Relaxed structures from a DFT study of Mo(OH)Cl4 adsorbed on Mo(110)

They can include metastable forms and reference structures, such as a clean host or a free molecule. Learned potentials proposed many of the starting structures, and made any amorphous part.

A slab (Cl4HMo65O), relaxed in rev-vdW-DF2 with the first 32 atoms held:
71
Lattice="10.9074 0 0 -3.6358 10.2836 0 0 0 25" pbc="T T F"
Mo 0 0 6
Mo 2.727 0 6
Mo 5.454 0 6
Mo 8.181 0 6
Mo -0.909 2.571 6
Mo 1.818 2.571 6
Mo 4.545 2.571 6
Mo 7.272 2.571 6
Mo -1.818 5.142 6
Mo 0.909 5.142 6
Mo 3.636 5.142 6
Mo 6.363 5.142 6
Mo -2.727 7.713 6
Mo 0 7.713 6
Mo 2.727 7.713 6
Mo 5.454 7.713 6
Mo 0.909 1.285 8.226
Mo 3.636 1.285 8.226
Mo 6.363 1.285 8.226
Mo 9.089 1.285 8.226
Mo 0 3.856 8.226
Mo 2.727 3.856 8.226
Mo 5.454 3.856 8.226
Mo 8.181 3.856 8.226
Mo -0.909 6.427 8.226
Mo 1.818 6.427 8.226
Mo 4.545 6.427 8.226
Mo 7.272 6.427 8.226
Mo -1.818 8.998 8.226
Mo 0.909 8.998 8.226
Mo 3.636 8.998 8.226
Mo 6.363 8.998 8.226
Mo 4.52 2.565 10.438
Mo 9.997 2.557 10.449
Mo 2.739 7.722 10.448
Mo 5.465 0.011 10.459
Mo 8.18 0.003 10.462
Mo 1.808 2.571 10.472
Mo 7.259 2.578 10.482
Mo 0.896 5.148 10.479
Mo 3.633 5.144 10.457
Mo 6.362 5.139 10.472
Mo 9.077 5.114 10.463
Mo -2.717 7.726 10.457
Mo 0.018 7.716 10.457
Mo 5.463 7.716 10.457
Mo -3.629 10.276 10.463
Mo -0.907 10.274 10.467
Mo 0.939 1.253 12.61
Mo 3.665 1.27 12.585
Mo 6.364 1.269 12.597
Mo 9.077 1.29 12.585
Mo 5.381 3.874 12.636
Mo 7.198 6.441 12.624
Mo 4.513 6.485 12.592
Mo 0.92 8.986 12.605
Mo 3.639 9.019 12.588
Mo 6.369 8.968 12.616
Mo 2.804 3.781 12.651
Mo 8.24 3.789 12.654
Mo -0.049 3.922 12.69
Mo 1.926 6.414 12.663
Mo -0.937 6.456 12.664
Mo -1.888 9.049 12.656
Cl 6.846 4.731 14.507
Cl 1.316 3.297 14.736
Mo 0.085 5.516 14.732
Cl -0.629 8.092 14.676
O 1.905 6.402 14.799
H 1.966 7.322 15.133
Cl -1.336 4.906 16.442

A slab (Cl4HMo65O), relaxed in rev-vdW-DF2 with the first 32 atoms held:
71
Lattice="10.9074 0 0 -3.6358 10.2836 0 0 0 25" pbc="T T F"
Mo 0 0 6
Mo 2.727 0 6
Mo 5.454 0 6
Mo 8.181 0 6
Mo -0.909 2.571 6
Mo 1.818 2.571 6
Mo 4.545 2.571 6
Mo 7.272 2.571 6
Mo -1.818 5.142 6
Mo 0.909 5.142 6
Mo 3.636 5.142 6
Mo 6.363 5.142 6
Mo -2.727 7.713 6
Mo 0 7.713 6
Mo 2.727 7.713 6
Mo 5.454 7.713 6
Mo 0.909 1.285 8.226
Mo 3.636 1.285 8.226
Mo 6.363 1.285 8.226
Mo 9.089 1.285 8.226
Mo 0 3.856 8.226
Mo 2.727 3.856 8.226
Mo 5.454 3.856 8.226
Mo 8.181 3.856 8.226
Mo -0.909 6.427 8.226
Mo 1.818 6.427 8.226
Mo 4.545 6.427 8.226
Mo 7.272 6.427 8.226
Mo -1.818 8.998 8.226
Mo 0.909 8.998 8.226
Mo 3.636 8.998 8.226
Mo 6.363 8.998 8.226
Mo 3.648 5.151 10.449
Mo 1.794 10.279 10.438
Mo 7.27 10.27 10.449
Mo 2.717 0 10.472
Mo 8.168 0.008 10.482
Mo 9.986 2.543 10.464
Mo 1.806 2.577 10.479
Mo 4.542 2.573 10.456
Mo 7.271 2.569 10.472
Mo 0.927 5.145 10.457
Mo 6.372 5.145 10.458
Mo -1.808 5.155 10.457
Mo -2.72 7.706 10.463
Mo 0.002 7.704 10.467
Mo 2.738 7.724 10.459
Mo 5.454 7.716 10.462
Mo 6.29 1.303 12.636
Mo 5.421 3.914 12.593
Mo 8.107 3.87 12.624
Mo 1.829 6.416 12.604
Mo 4.548 6.449 12.588
Mo 7.278 6.398 12.617
Mo -1.788 8.967 12.609
Mo 0.938 8.983 12.586
Mo 3.637 8.982 12.597
Mo 6.35 9.004 12.585
Mo 3.713 1.211 12.652
Mo 9.15 1.218 12.655
Mo 0.86 1.353 12.692
Mo 2.835 3.844 12.662
Mo -0.029 3.885 12.664
Mo -0.979 6.478 12.655
Cl 7.755 2.159 14.508
Cl 2.225 0.732 14.738
Mo 0.996 2.95 14.733
Cl 0.279 5.523 14.677
O 2.815 3.836 14.797
H 2.875 4.756 15.128
Cl -0.427 2.346 16.444

A slab (Cl4HMo65O), relaxed in rev-vdW-DF2 with the first 32 atoms held:
71
Lattice="10.9074 0 0 -3.6358 10.2836 0 0 0 25" pbc="T T F"
Mo 0 0 6
Mo 2.727 0 6
Mo 5.454 0 6
Mo 8.181 0 6
Mo -0.909 2.571 6
Mo 1.818 2.571 6
Mo 4.545 2.571 6
Mo 7.272 2.571 6
Mo -1.818 5.142 6
Mo 0.909 5.142 6
Mo 3.636 5.142 6
Mo 6.363 5.142 6
Mo -2.727 7.713 6
Mo 0 7.713 6
Mo 2.727 7.713 6
Mo 5.454 7.713 6
Mo 0.909 1.285 8.226
Mo 3.636 1.285 8.226
Mo 6.363 1.285 8.226
Mo 9.089 1.285 8.226
Mo 0 3.856 8.226
Mo 2.727 3.856 8.226
Mo 5.454 3.856 8.226
Mo 8.181 3.856 8.226
Mo -0.909 6.427 8.226
Mo 1.818 6.427 8.226
Mo 4.545 6.427 8.226
Mo 7.272 6.427 8.226
Mo -1.818 8.998 8.226
Mo 0.909 8.998 8.226
Mo 3.636 8.998 8.226
Mo 6.363 8.998 8.226
Mo 2.72 7.7 10.448
Mo 0.038 0.019 10.464
Mo 2.735 0.014 10.465
Mo 8.169 0.003 10.451
Mo -0.902 2.578 10.46
Mo 1.815 2.59 10.462
Mo 4.55 2.572 10.477
Mo 7.283 2.566 10.453
Mo 0.897 5.147 10.46
Mo 3.621 5.137 10.465
Mo 6.355 5.129 10.463
Mo 9.079 5.14 10.471
Mo -2.729 7.716 10.463
Mo -0.014 7.717 10.481
Mo 5.438 7.687 10.451
Mo 1.829 10.271 10.456
Mo 6.333 9.015 12.539
Mo 3.664 1.299 12.551
Mo 6.338 1.312 12.618
Mo 9.02 1.313 12.636
Mo 0.012 3.829 12.623
Mo 5.467 3.828 12.566
Mo 8.194 3.818 12.609
Mo 2.705 3.86 12.598
Mo -0.849 6.394 12.648
Mo 1.851 6.412 12.614
Mo 4.507 6.449 12.633
Mo 0.975 9.007 12.592
Mo 3.582 9.047 12.642
Mo 0.857 1.288 12.657
Mo 7.297 6.408 12.678
Mo -1.802 8.973 12.755
O -2.468 10.249 14.43
Cl 5.168 9.747 14.628
Mo 7.409 8.343 14.698
Cl 5.955 6.31 14.828
Cl -1.114 7.602 14.86
H 1.804 0.186 15.142
Cl 7.43 8.804 17.034

A slab (Cl4HMo65O), relaxed in rev-vdW-DF2 with the first 32 atoms held:
71
Lattice="10.9074 0 0 -3.6358 10.2836 0 0 0 25" pbc="T T F"
Mo 0 0 6
Mo 2.727 0 6
Mo 5.454 0 6
Mo 8.181 0 6
Mo -0.909 2.571 6
Mo 1.818 2.571 6
Mo 4.545 2.571 6
Mo 7.272 2.571 6
Mo -1.818 5.142 6
Mo 0.909 5.142 6
Mo 3.636 5.142 6
Mo 6.363 5.142 6
Mo -2.727 7.713 6
Mo 0 7.713 6
Mo 2.727 7.713 6
Mo 5.454 7.713 6
Mo 0.909 1.285 8.226
Mo 3.636 1.285 8.226
Mo 6.363 1.285 8.226
Mo 9.089 1.285 8.226
Mo 0 3.856 8.226
Mo 2.727 3.856 8.226
Mo 5.454 3.856 8.226
Mo 8.181 3.856 8.226
Mo -0.909 6.427 8.226
Mo 1.818 6.427 8.226
Mo 4.545 6.427 8.226
Mo 7.272 6.427 8.226
Mo -1.818 8.998 8.226
Mo 0.909 8.998 8.226
Mo 3.636 8.998 8.226
Mo 6.363 8.998 8.226
Mo 1.818 2.582 10.441
Mo 5.449 7.696 10.448
Mo 0.014 0.012 10.472
Mo 2.726 0.02 10.453
Mo 8.174 0.005 10.466
Mo -0.888 2.566 10.482
Mo 4.551 2.576 10.467
Mo 7.281 2.572 10.464
Mo 0.903 5.142 10.461
Mo 3.631 5.141 10.464
Mo 6.363 5.134 10.451
Mo 9.073 5.146 10.485
Mo 0.008 7.705 10.464
Mo 2.715 7.716 10.456
Mo 8.164 7.706 10.461
Mo 1.83 10.28 10.454
Mo 3.634 1.308 12.551
Mo 6.321 1.316 12.613
Mo 9.018 1.306 12.618
Mo 0.029 3.829 12.614
Mo 5.46 3.843 12.595
Mo 2.714 3.864 12.598
Mo 8.163 3.864 12.61
Mo -0.838 6.405 12.612
Mo 1.852 6.392 12.616
Mo 4.538 6.406 12.558
Mo -1.801 9.005 12.566
Mo 0.981 8.969 12.639
Mo 3.556 9.03 12.642
Mo 6.328 8.964 12.587
Mo 0.907 1.305 12.8
Mo 7.26 6.42 12.757
Cl -0.733 8.191 14.683
Mo -3.184 9.009 14.712
Cl 5.27 9.856 14.669
O 0.955 0.775 14.751
Cl 7.145 6.647 15.169
H 0.98 1.202 15.63
Cl -3.146 9.376 17.093
